Relaxed surfaces of Sr4RhPt (C2/c)

Miller indices refer to the conventional cell with roughly a = 9.8 Å, b = 14.3 Å, c = 6.9 Å, beta = 124.7°. A slab's termination, or an adsorbate's site, needn't be the most stable one. Unless it was free, the lattice is the bulk crystal's, which may come from another functional.

A (010) slab with O added as an adsorbate (1 O, 4 Pt, 4 Rh and 16 Sr atoms), relaxed in r2SCAN with the first 12 atoms held:
25
Lattice="6.8856 0 0 -1.2986 7.9595 0 0 0 27.5227" pbc="T T F"
Sr 0.079 1.248 6.492
Sr 2.065 6.712 6.492
Pt 1.072 3.98 7.514
Sr 3.477 2.355 8.059
Sr 5.553 5.604 8.059
Rh 1.721 0 8.849
Rh 5.164 0 8.785
Sr 0.018 2.389 9.878
Sr 2.126 5.571 9.878
Pt 4.515 3.98 11.007
Sr 3.512 1.043 11.419
Sr 5.518 6.917 11.419
Sr 6.096 2.943 13.562
Sr 2.711 5.054 13.686
Pt 5.212 0.033 13.811
Sr 2.679 1.212 15.288
Sr -0.971 6.084 15.364
Rh 3.908 3.969 16.247
Rh 1.231 3.841 16.256
Sr 5.883 1.503 16.761
O 3.785 0.712 17.35
Sr 2.493 6.361 17.617
Pt -0.429 7.47 17.878
Sr 2.515 2.14 18.605
Sr 5.976 4.71 18.626

A (010) slab (4 Pt, 4 Rh and 16 Sr atoms), relaxed in r2SCAN with the first 12 atoms held:
24
Lattice="6.8856 0 0 -1.2986 7.9595 0 0 0 27.5227" pbc="T T F"
Sr 0.079 1.248 6.492
Sr 2.065 6.712 6.492
Pt 1.072 3.98 7.514
Sr 3.477 2.355 8.059
Sr 5.553 5.604 8.059
Rh 1.721 0 8.849
Rh 5.164 0 8.785
Sr 0.018 2.389 9.878
Sr 2.126 5.571 9.878
Pt 4.515 3.98 11.007
Sr 3.512 1.043 11.419
Sr 5.518 6.917 11.419
Sr 6.176 2.94 13.608
Sr 2.868 5.03 13.609
Pt 5.166 0.006 14.026
Sr -0.618 6.389 15.148
Sr 2.787 1.613 15.155
Rh 1.052 3.994 16.181
Rh 4.554 3.994 16.243
Sr 6.211 1.629 16.982
Sr 2.837 6.341 16.959
Pt 1.741 0.017 17.521
Sr 2.722 2.754 18.532
Sr -0.558 5.249 18.542

A (010) slab with O2H added as an adsorbate (1 H, 2 O, 4 Pt, 4 Rh and 16 Sr atoms), relaxed in r2SCAN with the first 12 atoms held:
27
Lattice="6.8856 0 0 -1.2986 7.9595 0 0 0 27.5227" pbc="T T F"
Sr 0.079 1.248 6.492
Sr 2.065 6.712 6.492
Pt 1.072 3.98 7.514
Sr 3.477 2.355 8.059
Sr 5.553 5.604 8.059
Rh 1.721 0 8.849
Rh 5.164 0 8.785
Sr 0.018 2.389 9.878
Sr 2.126 5.571 9.878
Pt 4.515 3.98 11.007
Sr 3.512 1.043 11.419
Sr 5.518 6.917 11.419
Sr 6.111 2.911 13.614
Sr 2.784 5.031 13.586
Pt 3.857 7.944 13.995
Sr 2.704 1.432 15.158
Sr -0.75 6.24 15.239
Rh 1.296 3.96 16.035
Rh 4.195 3.926 16.208
Sr 6.172 1.716 17
Sr 2.785 6.342 17.097
Pt 0.241 7.795 17.611
Sr -0.62 4.958 18.608
Sr 2.495 2.596 18.665
O 0.093 2.729 19.209
H 0.574 0.909 19.673
O 0.582 1.75 20.203

A (010) slab (2 Pt, 2 Rh and 8 Sr atoms), relaxed in RPBE:
12
Lattice="7.021 0 0 -1.3191 8.1254 0 0 0 20.5483" pbc="T T F"
Sr 0.089 1.249 7.848
Sr 2.102 6.877 7.848
Pt 1.096 4.063 8.76
Sr 3.565 2.44 9.277
Sr 5.647 5.686 9.277
Rh 5.266 0 10.241
Rh 1.755 0 10.307
Sr 0.055 2.44 11.272
Sr 2.137 5.686 11.272
Pt 4.606 4.063 11.789
Sr 3.6 1.249 12.701
Sr 5.613 6.877 12.701

A (010) slab with H added as an adsorbate (1 H, 2 Pt, 2 Rh and 8 Sr atoms), relaxed in RPBE with the first 7 atoms held:
13
Lattice="7.021 0 0 -1.3191 8.1254 0 0 0 20.5483" pbc="T T F"
Sr 0.089 1.249 6.598
Sr 2.102 6.877 6.598
Pt 1.096 4.063 7.51
Sr 3.565 2.44 8.027
Sr 5.647 5.686 8.027
Rh 5.266 0 8.991
Rh 1.755 0 9.057
Sr 0.074 2.431 10.012
Sr 2.13 5.751 10.161
Pt 4.599 4.018 10.514
Sr 3.609 1.116 11.451
Sr 5.373 6.85 11.498
H 3.048 7.092 12.334

A (010) slab with H added as an adsorbate (1 H, 2 Pt, 2 Rh and 8 Sr atoms), relaxed in RPBE with the first 7 atoms held:
13
Lattice="7.021 0 0 -1.3191 8.1254 0 0 0 20.5483" pbc="T T F"
Sr 0.089 1.249 6.598
Sr 2.102 6.877 6.598
Pt 1.096 4.063 7.51
Sr 3.565 2.44 8.027
Sr 5.647 5.686 8.027
Rh 5.266 0 8.991
Rh 1.755 0 9.057
Sr 0.077 2.436 10.035
Sr 2.113 5.725 10.041
Pt 4.595 4.065 10.507
H 1.548 0.388 10.714
Sr 3.69 1.315 11.528
Sr 5.562 6.826 11.513

A (010) slab with H added as an adsorbate (1 H, 2 Pt, 2 Rh and 8 Sr atoms), relaxed in RPBE with the first 7 atoms held:
13
Lattice="7.021 0 0 -1.3191 8.1254 0 0 0 20.5483" pbc="T T F"
Sr 0.089 1.249 6.598
Sr 2.102 6.877 6.598
Pt 1.096 4.063 7.51
Sr 3.565 2.44 8.027
Sr 5.647 5.686 8.027
Rh 5.266 0 8.991
Rh 1.755 0 9.057
Sr 0.08 2.424 10.029
Sr 2.11 5.698 10.01
Pt 4.607 4.073 10.525
Sr 3.747 1.237 11.515
Sr 5.507 6.93 11.506
H 5.448 0.219 12.847

A (010) slab with H added as an adsorbate (1 H, 2 Pt, 2 Rh and 8 Sr atoms), relaxed in RPBE with the first 7 atoms held:
13
Lattice="7.021 0 0 -1.3191 8.1254 0 0 0 20.5483" pbc="T T F"
Sr 0.089 1.249 6.598
Sr 2.102 6.877 6.598
Pt 1.096 4.063 7.51
Sr 3.565 2.44 8.027
Sr 5.647 5.686 8.027
Rh 5.266 0 8.991
Rh 1.755 0 9.057
Sr 2.107 5.698 9.987
Sr 0.12 2.458 10.056
Pt 4.566 4.041 10.559
H 2.915 3.414 10.757
Sr 3.633 1.146 11.443
Sr 5.618 6.837 11.445

A (010) slab with H added as an adsorbate (1 H, 4 Pt, 4 Rh and 16 Sr atoms), relaxed in r2SCAN with the first 12 atoms held:
25
Lattice="6.8856 0 0 -1.2986 7.9595 0 0 0 27.5227" pbc="T T F"
Sr 0.079 1.248 6.492
Sr 2.065 6.712 6.492
Pt 1.072 3.98 7.514
Sr 3.477 2.355 8.059
Sr 5.553 5.604 8.059
Rh 1.721 0 8.849
Rh 5.164 0 8.785
Sr 0.018 2.389 9.878
Sr 2.126 5.571 9.878
Pt 4.515 3.98 11.007
Sr 3.512 1.043 11.419
Sr 5.518 6.917 11.419
Sr 6.284 2.874 13.595
Sr 2.897 5.053 13.551
Pt 3.826 7.952 14.032
Sr -0.579 6.536 15.163
Sr 2.899 1.795 15.312
Rh 0.73 4.025 16.219
Rh 4.92 4.058 16.553
Sr 2.83 6.262 16.895
Sr 6.214 1.548 17.233
Pt 1.88 0.102 17.579
H 4.211 4.506 17.988
Sr 2.675 2.759 18.756
Sr -0.475 5.478 18.775

A (010) slab with H added as an adsorbate (1 H, 4 Pt, 4 Rh and 16 Sr atoms), relaxed in r2SCAN with the first 12 atoms held:
25
Lattice="6.8856 0 0 -1.2986 7.9595 0 0 0 27.5227" pbc="T T F"
Sr 0.079 1.248 6.492
Sr 2.065 6.712 6.492
Pt 1.072 3.98 7.514
Sr 3.477 2.355 8.059
Sr 5.553 5.604 8.059
Rh 1.721 0 8.849
Rh 5.164 0 8.785
Sr 0.018 2.389 9.878
Sr 2.126 5.571 9.878
Pt 4.515 3.98 11.007
Sr 3.512 1.043 11.419
Sr 5.518 6.917 11.419
Sr 6.125 2.943 13.567
Sr 2.797 5.053 13.623
Pt 5.2 0.011 14.012
Sr 2.717 1.44 15.151
Sr -0.736 6.224 15.271
Rh 1.297 3.917 16.242
Rh 4.169 3.895 16.295
Sr 6.145 1.653 16.85
Sr 2.842 6.369 17.179
Pt 0.256 7.855 17.585
H 5.46 7.24 17.72
Sr 2.669 2.532 18.644
Sr -0.588 5.033 18.567

A (010) slab with H added as an adsorbate (1 H, 4 Pt, 4 Rh and 16 Sr atoms), relaxed in r2SCAN with the first 12 atoms held:
25
Lattice="6.8856 0 0 -1.2986 7.9595 0 0 0 27.5227" pbc="T T F"
Sr 0.079 1.248 6.492
Sr 2.065 6.712 6.492
Pt 1.072 3.98 7.514
Sr 3.477 2.355 8.059
Sr 5.553 5.604 8.059
Rh 1.721 0 8.849
Rh 5.164 0 8.785
Sr 0.018 2.389 9.878
Sr 2.126 5.571 9.878
Pt 4.515 3.98 11.007
Sr 3.512 1.043 11.419
Sr 5.518 6.917 11.419
Sr 6.232 2.883 13.643
Sr 2.91 5.017 13.579
Pt 3.856 7.929 13.984
Sr -0.553 6.488 15.125
Sr 2.892 1.712 15.216
Rh 0.791 3.984 16.258
Rh 4.899 4.006 16.362
Sr 2.836 6.209 16.913
Sr 6.246 1.524 17.213
Pt 1.867 0.075 17.613
Sr 2.714 2.766 18.618
Sr -0.537 5.45 18.693
H 1.182 0.438 19.136

A (010) slab with CO added as an adsorbate (1 C, 1 O, 4 Pt, 4 Rh and 16 Sr atoms), relaxed in r2SCAN with the first 12 atoms held:
26
Lattice="6.8856 0 0 -1.2986 7.9595 0 0 0 27.5227" pbc="T T F"
Sr 0.079 1.248 6.492
Sr 2.065 6.712 6.492
Pt 1.072 3.98 7.514
Sr 3.477 2.355 8.059
Sr 5.553 5.604 8.059
Rh 1.721 0 8.849
Rh 5.164 0 8.785
Sr 0.018 2.389 9.878
Sr 2.126 5.571 9.878
Pt 4.515 3.98 11.007
Sr 3.512 1.043 11.419
Sr 5.518 6.917 11.419
Sr 2.926 5.002 13.51
Sr 6.288 2.843 13.714
Pt 3.812 7.9 13.957
Sr -0.505 6.6 15.124
Sr 2.992 1.845 15.33
Rh 0.839 4.086 16.296
Rh 5.051 4.08 16.377
Sr 2.972 6.297 16.746
Sr 6.321 1.597 17.574
Pt 2.156 0.18 17.731
C 3.9 0.288 18.676
Sr 2.906 3.056 18.671
Sr -0.41 5.54 18.708
O 4.391 1.193 19.384

A (010) slab with CO added as an adsorbate (1 C, 1 O, 4 Pt, 4 Rh and 16 Sr atoms), relaxed in r2SCAN with the first 12 atoms held:
26
Lattice="6.8856 0 0 -1.2986 7.9595 0 0 0 27.5227" pbc="T T F"
Sr 0.079 1.248 6.492
Sr 2.065 6.712 6.492
Pt 1.072 3.98 7.514
Sr 3.477 2.355 8.059
Sr 5.553 5.604 8.059
Rh 1.721 0 8.849
Rh 5.164 0 8.785
Sr 0.018 2.389 9.878
Sr 2.126 5.571 9.878
Pt 4.515 3.98 11.007
Sr 3.512 1.043 11.419
Sr 5.518 6.917 11.419
Sr 6.249 2.903 13.613
Sr 2.929 5.023 13.585
Pt 3.87 7.947 14.021
Sr -0.522 6.493 15.084
Sr 2.909 1.746 15.269
Rh 0.873 4.047 16.241
Rh 4.942 4.027 16.308
Sr 2.958 6.251 16.904
Sr 6.32 1.572 17.118
Pt 1.943 0.002 17.684
Sr 2.849 2.822 18.661
Sr -0.454 5.359 18.699
C 2.268 0.074 19.608
O 2.488 0.939 20.411

A (010) slab with CO added as an adsorbate (1 C, 1 O, 4 Pt, 4 Rh and 16 Sr atoms), relaxed in r2SCAN with the first 12 atoms held:
26
Lattice="6.8856 0 0 -1.2986 7.9595 0 0 0 27.5227" pbc="T T F"
Sr 0.079 1.248 6.492
Sr 2.065 6.712 6.492
Pt 1.072 3.98 7.514
Sr 3.477 2.355 8.059
Sr 5.553 5.604 8.059
Rh 1.721 0 8.849
Rh 5.164 0 8.785
Sr 0.018 2.389 9.878
Sr 2.126 5.571 9.878
Pt 4.515 3.98 11.007
Sr 3.512 1.043 11.419
Sr 5.518 6.917 11.419
Sr 6.165 2.946 13.609
Sr 2.865 5.014 13.609
Pt 5.164 0 14.037
Sr 2.762 1.583 15.144
Sr -0.618 6.377 15.144
Rh 1.072 3.98 16.148
Rh 4.515 3.98 16.223
Sr 6.232 1.589 16.955
Sr 2.797 6.37 16.955
Pt 1.721 0 17.883
Sr 2.761 2.818 18.5
Sr -0.617 5.142 18.5
C 1.721 0 19.781
O 1.721 0 20.949
